Relaxed surfaces of TaNb3Ni2 (Fmm2)

Miller indices refer to the conventional cell with roughly a = 4.8 Å, b = 8.8 Å, c = 8.8 Å. A slab's termination, or an adsorbate's site, needn't be the most stable one. Unless it was free, the lattice is the bulk crystal's, which may come from another functional.

A (001) slab (12 Nb, 8 Ni and 4 Ta atoms), relaxed in r2SCAN with the first 12 atoms held:
24
Lattice="4.8546 0 0 2.4273 4.3604 0 0 0 31.1399" pbc="T T F"
Nb 2.427 1.377 11.858
Nb 4.855 2.983 11.858
Ta 0 0 13.266
Ni 1.214 2.18 14.062
Ni 3.641 2.18 14.062
Nb 2.427 0 14.874
Nb 4.855 1.377 16.266
Nb 2.427 2.983 16.266
Ta 2.427 0 17.674
Ni 1.214 2.18 18.47
Ni 3.641 2.18 18.47
Nb 0 0 19.282
Nb 4.855 1.306 7.601
Nb 2.427 3.054 7.601
Ta 2.427 0 8.696
Ni 1.214 2.18 9.674
Ni 3.641 2.18 9.674
Nb 0 0 10.452
Nb 2.427 1.377 20.681
Nb 4.855 2.983 20.681
Ta 0 0 22.032
Ni 1.214 2.18 22.904
Ni 3.641 2.18 22.904
Nb 2.427 0 23.444

A (010) slab (12 Nb, 8 Ni and 4 Ta atoms), relaxed in r2SCAN with the first 12 atoms held:
24
Lattice="4.8546 0 0 2.4273 4.4078 0 0 0 30.9639" pbc="T T F"
Nb 4.855 1.407 11.81
Ni 3.641 3.611 12.613
Ni 6.068 3.611 12.613
Nb 2.427 1.407 13.416
Nb 4.855 2.799 14.793
Ta 2.427 4.407 14.793
Nb 2.427 1.407 16.171
Ni 3.641 3.611 16.973
Ni 6.068 3.611 16.973
Nb 4.855 1.407 17.776
Nb 2.427 2.799 19.154
Ta 4.855 4.407 19.154
Nb 2.427 1.395 7.712
Ni 3.645 3.597 8.237
Ni 6.064 3.597 8.237
Nb 4.855 1.388 9.092
Nb 2.427 2.788 10.43
Ta 4.855 4.405 10.43
Nb 4.855 1.391 20.555
Ni 3.65 3.591 21.316
Ni 6.059 3.591 21.316
Nb 2.427 1.402 22.343
Ta 4.855 0.015 23.309
Nb 4.855 2.734 23.445

A (113) slab (15 Nb, 10 Ni and 5 Ta atoms), relaxed in r2SCAN with the first 10 atoms held:
30
Lattice="4.9904 0 0 -1.4486 7.7402 0 0 0 25.7698" pbc="T T F"
Nb 3.565 4.645 10.85
Ni 2.495 0.454 11.073
Ni -0.134 6.451 12.281
Nb 3.787 2.259 12.503
Ta 1.181 4.254 12.834
Nb 2.361 6.913 12.948
Nb 1.204 1.158 13.266
Ni 3.676 4.707 13.489
Ni 2.495 2.964 14.697
Nb -0.023 6.513 14.918
Ni 1.123 5.723 7.551
Nb 0.023 1.404 7.857
Ta 2.314 3.523 8.146
Nb 3.579 6.198 8.12
Nb 2.379 0.465 8.472
Ni -0.185 3.934 8.522
Ni 3.679 2.21 9.869
Nb 1.135 5.752 10.05
Ta -1.442 7.711 10.419
Nb 1.164 2.675 10.537
Ta 3.817 0.744 15.259
Nb -0.004 3.432 15.348
Nb 2.412 5.413 15.721
Ni 1.313 1.195 15.905
Ni -1.267 7.225 17.24
Nb 2.585 2.965 17.293
Ta -0.013 4.982 17.587
Nb 1.24 7.644 17.694
Nb -0.029 2.026 17.914
Ni 2.455 5.41 18.232

A (131) slab (15 Nb, 10 Ni and 5 Ta atoms), relaxed in r2SCAN with the first 10 atoms held:
30
Lattice="5.0319 0 0 1.5193 7.7266 0 0 0 25.6991" pbc="T T F"
Ta 2.691 3.511 10.833
Ni 1.632 7.691 11.05
Ni 3.974 1.72 12.25
Nb 2.929 5.907 12.471
Nb 5.318 3.928 12.787
Nb 1.457 1.267 12.912
Ta 5.381 7.022 13.233
Ni 2.803 3.475 13.449
Ni 1.632 5.231 14.649
Nb 4.1 1.691 14.87
Ni 5.203 2.37 7.539
Nb 4.145 6.71 7.83
Nb 2.661 1.92 8.132
Nb 1.401 4.622 8.091
Ni 3.921 4.182 8.513
Ta 1.549 7.691 8.501
Ni 2.819 5.918 9.845
Nb 5.252 2.407 10.031
Nb 2.636 0.439 10.386
Nb 5.321 5.454 10.496
Nb 2.986 7.468 15.194
Nb 4.139 4.746 15.31
Ta 1.542 2.806 15.666
Ni 5.493 7.005 15.835
Ni 2.874 1.016 17.193
Nb 1.708 5.241 17.251
Nb 0.361 0.579 17.606
Nb 4.135 3.279 17.584
Ta 4.158 6.239 17.792
Ni 1.59 2.797 18.156

A (111) slab (12 Nb, 8 Ni and 4 Ta atoms), relaxed in r2SCAN with the first 10 atoms held:
24
Lattice="4.9904 0 0 1.1806 4.8915 0 0 0 28.9815" pbc="T T F"
Ni 3.676 1.638 11.624
Nb 1.181 2.37 11.976
Ta 0 0.001 13.19
Ni 2.495 0.718 13.535
Nb 3.787 2.994 13.887
Nb 1.204 2.413 15.094
Ni 2.495 4.69 15.447
Nb 3.81 0.53 15.799
Ta 3.81 3.053 17.013
Ni 1.315 3.771 17.358
Nb 4.773 1.305 7.645
Ni 1.037 3.549 7.805
Nb 3.518 4.256 8.236
Ta 2.336 1.83 9.377
Ni 4.829 2.583 9.717
Nb 6.125 4.833 10.034
Nb 3.552 4.262 11.277
Nb 1.434 1.145 17.702
Nb 3.856 0.579 18.943
Ni 5.141 2.832 19.262
Nb 2.645 3.579 19.636
Ta 1.475 1.162 20.695
Ni 3.978 1.837 21.199
Nb 5.192 4.116 21.341

A (011) slab (30 Nb, 20 Ni and 10 Ta atoms), relaxed in r2SCAN with the first 24 atoms held:
60
Lattice="4.8546 0 0 0 12.4002 0 0 0 30.3993" pbc="T T F"
Nb 0 3.098 12.67
Nb 2.427 5.056 12.671
Nb 0 9.298 12.67
Nb 2.427 11.256 12.671
Ni 1.214 0.967 13.65
Ni 3.641 0.967 13.65
Ni 1.214 7.167 13.65
Ni 3.641 7.167 13.65
Ta 2.427 3.066 14.64
Nb 0 5.036 14.629
Ta 2.427 9.266 14.64
Nb 0 11.236 14.629
Nb 0 1.923 15.771
Nb 2.427 6.165 15.77
Nb 0 8.123 15.771
Nb 2.427 12.365 15.77
Ni 1.214 4.033 16.75
Ni 3.641 4.033 16.75
Ni 1.214 10.233 16.75
Ni 3.641 10.233 16.75
Nb 2.427 1.902 17.728
Ta 0 6.132 17.74
Nb 2.427 8.102 17.728
Ta 0 12.332 17.74
Ni 1.217 1.102 7.556
Ni 3.638 1.102 7.556
Nb 0 5.086 8.541
Nb 0 11.24 8.535
Ta 2.427 3.209 8.591
Ta 2.427 9.361 8.623
Nb 2.427 0.04 9.517
Nb 0 1.977 9.535
Nb 2.427 6.268 9.507
Nb 0 8.144 9.509
Ni 1.207 4.117 10.575
Ni 3.648 4.117 10.575
Ni 1.207 10.295 10.58
Ni 3.647 10.295 10.58
Ta 0 0.029 11.54
Nb 2.427 1.945 11.53
Ta 0 6.248 11.515
Nb 2.427 8.133 11.506
Nb 0 3.064 18.891
Nb 2.427 4.955 18.881
Nb 0 9.249 18.87
Nb 2.427 11.173 18.866
Ni 1.211 0.914 19.832
Ni 3.643 0.914 19.832
Ni 1.215 7.089 19.835
Ni 3.64 7.089 19.835
Ta 2.427 3.04 20.864
Nb 0 4.929 20.875
Ta 2.427 9.212 20.863
Nb 0 11.158 20.872
Nb 2.427 6.072 21.835
Nb 2.427 12.387 21.847
Nb 0 1.89 21.854
Nb 0 7.986 21.868
Ni 1.218 10.16 22.831
Ni 3.637 10.16 22.831

A (100) slab (15 Nb, 10 Ni and 5 Ta atoms), relaxed in r2SCAN with the first 12 atoms held:
30
Lattice="6.2001 0 0 0.0671 6.1997 0 0 0 25.8229" pbc="T T F"
Ta 0.001 0.001 11.091
Nb 3.102 1.131 11.091
Nb 1.164 3.089 11.091
Nb 4.278 4.232 11.091
Ni 5.234 2.111 12.305
Ni 2.167 5.21 12.305
Nb 1.144 1.132 13.518
Ta 3.134 3.101 13.518
Nb 6.235 4.231 13.518
Nb 4.298 6.189 13.518
Ni 5.234 2.111 14.732
Ni 2.167 5.21 14.732
Ni 5.161 2.161 7.505
Ni 2.217 5.137 7.505
Nb 4.218 0.013 8.736
Nb 1.112 1.1 8.709
Nb 0.059 4.217 8.736
Ta 3.147 3.113 8.776
Ni 5.242 2.106 9.86
Ni 2.163 5.219 9.86
Ta 0.025 0.025 15.941
Nb 4.253 4.207 15.94
Nb 3.132 1.098 15.955
Nb 1.132 3.12 15.955
Ni 5.242 2.106 17.243
Ni 2.162 5.219 17.243
Ta 3.115 3.081 18.136
Nb 1.173 1.16 18.206
Nb 6.213 4.263 18.187
Nb 4.33 6.166 18.187

A (021) slab (18 Nb, 12 Ni and 6 Ta atoms), relaxed in r2SCAN with the first 12 atoms held:
36
Lattice="4.8546 0 0 2.4273 9.835 0 0 0 25.3839" pbc="T T F"
Ta 2.427 1.932 11.358
Nb 4.855 8.468 11.453
Ni 3.641 6.136 11.711
Ni 6.068 6.136 11.711
Nb 4.855 3.805 11.969
Nb 4.855 0.491 12.071
Ta 2.427 7.816 13.313
Nb 2.427 4.517 13.408
Ni 1.214 2.185 13.665
Ni 3.641 2.185 13.665
Nb 4.855 9.689 13.923
Nb 4.855 6.375 14.025
Ta 4.854 0.003 7.672
Nb 2.428 6.598 7.675
Ni 1.205 4.228 7.81
Ni 3.65 4.227 7.809
Nb 2.427 1.873 8.134
Nb 4.855 8.377 8.173
Ta 4.855 5.924 9.416
Nb 4.854 2.583 9.493
Ni 1.22 0.243 9.792
Ni 3.635 0.243 9.792
Nb 2.427 4.454 10.028
Nb 2.427 7.744 10.014
Ta 4.855 3.851 15.345
Nb 4.855 0.574 15.367
Ni 3.639 8.07 15.59
Ni 6.071 8.07 15.59
Nb 2.427 5.74 15.878
Nb 2.427 2.396 15.986
Ta 4.855 9.74 17.135
Nb 4.855 6.473 17.251
Ni 1.216 4.124 17.563
Ni 3.639 4.124 17.564
Nb 4.855 1.742 17.695
Nb 2.428 8.298 17.785

A (012) slab (18 Nb, 12 Ni and 6 Ta atoms), relaxed in r2SCAN with the first 12 atoms held:
36
Lattice="4.8546 0 0 2.4273 9.7714 0 0 0 25.4588" pbc="T T F"
Nb 4.855 3.853 11.384
Nb 4.855 7.142 11.488
Ni 3.641 9.454 11.746
Ni 6.068 9.454 11.746
Ta 2.427 1.988 12.02
Nb 2.427 5.285 12.108
Nb 2.427 7.744 13.351
Nb 4.855 1.262 13.455
Ni 1.214 3.575 13.713
Ni 3.641 3.575 13.713
Ta 4.855 5.879 13.987
Nb 4.855 9.177 14.075
Nb 2.427 5.74 7.621
Nb 2.427 9.126 7.7
Ni 1.218 1.715 7.807
Ni 3.636 1.715 7.807
Ta 4.855 4.001 8.179
Nb 4.855 7.253 8.23
Nb 4.855 9.681 9.418
Nb 2.427 3.234 9.522
Ni 3.636 5.564 9.817
Ni 6.073 5.564 9.817
Nb 4.855 1.367 10.042
Ta 2.427 7.882 10.041
Nb 2.427 1.876 15.416
Nb 2.427 5.159 15.397
Ni 3.642 7.476 15.655
Ni 6.067 7.476 15.655
Ta 4.855 0.014 15.956
Nb 4.855 3.337 16.035
Nb 4.855 5.753 17.232
Nb 4.855 9.045 17.343
Ni 1.203 1.6 17.661
Ni 3.652 1.6 17.661
Ta 2.427 3.923 17.732
Nb 2.427 7.187 17.834

A (101) slab (15 Nb, 10 Ni and 5 Ta atoms), relaxed in r2SCAN with the first 8 atoms held:
30
Lattice="5.0319 0 0 0 8.7207 0 0 0 24.7555" pbc="T T F"
Ta 3.862 4.36 10.927
Nb 0.239 0 11.702
Ni 3.974 2.18 12.374
Nb 1.457 2.983 12.374
Nb 1.457 5.738 12.374
Ni 3.974 6.541 12.374
Ta 2.691 0 13.053
Nb 4.1 4.36 13.829
Nb 2.633 0 7.67
Ni 1.312 2.106 8.102
Ni 1.312 6.615 8.102
Nb 3.863 2.994 8.243
Nb 3.863 5.727 8.243
Ta 0.02 0 8.894
Nb 1.427 4.36 9.424
Nb 2.648 1.41 10.218
Nb 2.648 7.31 10.218
Ni 0.149 2.211 10.257
Ni 0.149 6.509 10.257
Nb 0.287 1.422 14.523
Ni 2.781 2.199 14.5
Ni 2.781 6.522 14.5
Nb 0.287 7.299 14.523
Ta 1.509 4.36 15.289
Nb 2.919 0 15.906
Nb 4.097 3.002 16.513
Nb 4.097 5.718 16.513
Ni 1.59 2.163 16.663
Ni 1.59 6.557 16.663
Ta 0.334 0 17.007

A (110) slab (15 Nb, 10 Ni and 5 Ta atoms), relaxed in r2SCAN:
30
Lattice="4.9904 0 0 0 8.8156 0 0 0 24.7233" pbc="T T F"
Nb 3.856 2.957 7.691
Ni 2.511 0.854 8.092
Ni 2.551 5.13 8.111
Nb 0.068 6.041 8.212
Ta 0.045 0.023 8.271
Nb 1.217 3.014 8.879
Nb 2.599 7.41 9.395
Nb 3.813 1.581 10.232
Ta 3.818 4.442 10.213
Ni 1.333 5.227 10.247
Ni 1.341 0.781 10.263
Nb 4.986 7.405 10.888
Nb 1.413 3.003 11.744
Ni 0.134 0.771 12.362
Ni 0.134 5.232 12.362
Nb 2.629 6.012 12.362
Ta 2.629 8.799 12.362
Nb 3.846 3.003 12.979
Nb 0.272 7.405 13.836
Ni 3.917 0.781 14.461
Nb 1.445 1.581 14.491
Ta 1.441 4.442 14.51
Ni 3.925 5.227 14.477
Nb 2.659 7.41 15.328
Nb 4.041 3.014 15.844
Ta 0.223 0.023 16.452
Nb 0.2 6.041 16.511
Ni 2.747 0.854 16.632
Ni 2.707 5.13 16.612
Nb 1.402 2.957 17.033

A (133) slab (18 Nb, 12 Ni and 6 Ta atoms), relaxed in r2SCAN with the first 14 atoms held:
36
Lattice="6.2001 0 0 3.0665 7.9143 0 0 0 25.8731" pbc="T T F"
Ni 5.234 2.523 10.817
Ta 3.134 1.019 11.253
Nb 7.344 6.257 11.343
Ni 5.234 4.757 11.768
Nb 7.364 3.257 12.193
Nb 6.235 0.576 12.293
Ni 5.234 6.99 12.719
Nb 4.278 2.809 13.244
Ta 3.134 5.486 13.154
Ni 2.167 1.309 13.669
Nb 7.364 7.723 14.095
Nb 6.235 5.043 14.194
Ni 2.167 3.543 14.62
Ta 6.268 2.038 15.056
Ta 0.214 0 7.725
Nb 4.173 5.411 7.742
Ni 2.102 3.755 8.017
Nb 4.289 2.214 8.47
Nb 6.144 7.536 8.535
Ni 8.209 6.005 8.881
Nb 1.22 1.785 9.395
Ta 6.145 4.501 9.356
Ni 5.243 0.299 9.894
Nb 3.1 4 10.315
Nb 4.247 6.692 10.319
Nb 4.281 7.27 15.113
Ni 8.369 5.771 15.566
Nb 4.343 4.263 16.02
Nb 3.141 1.556 16.071
Ni 5.24 0.083 16.556
Ta 6.249 6.503 16.927
Nb 7.473 3.837 16.977
Ni 5.382 2.338 17.45
Nb 1.253 0.688 17.688
Nb 3.333 6.184 17.805
Ni 5.359 4.6 18.277
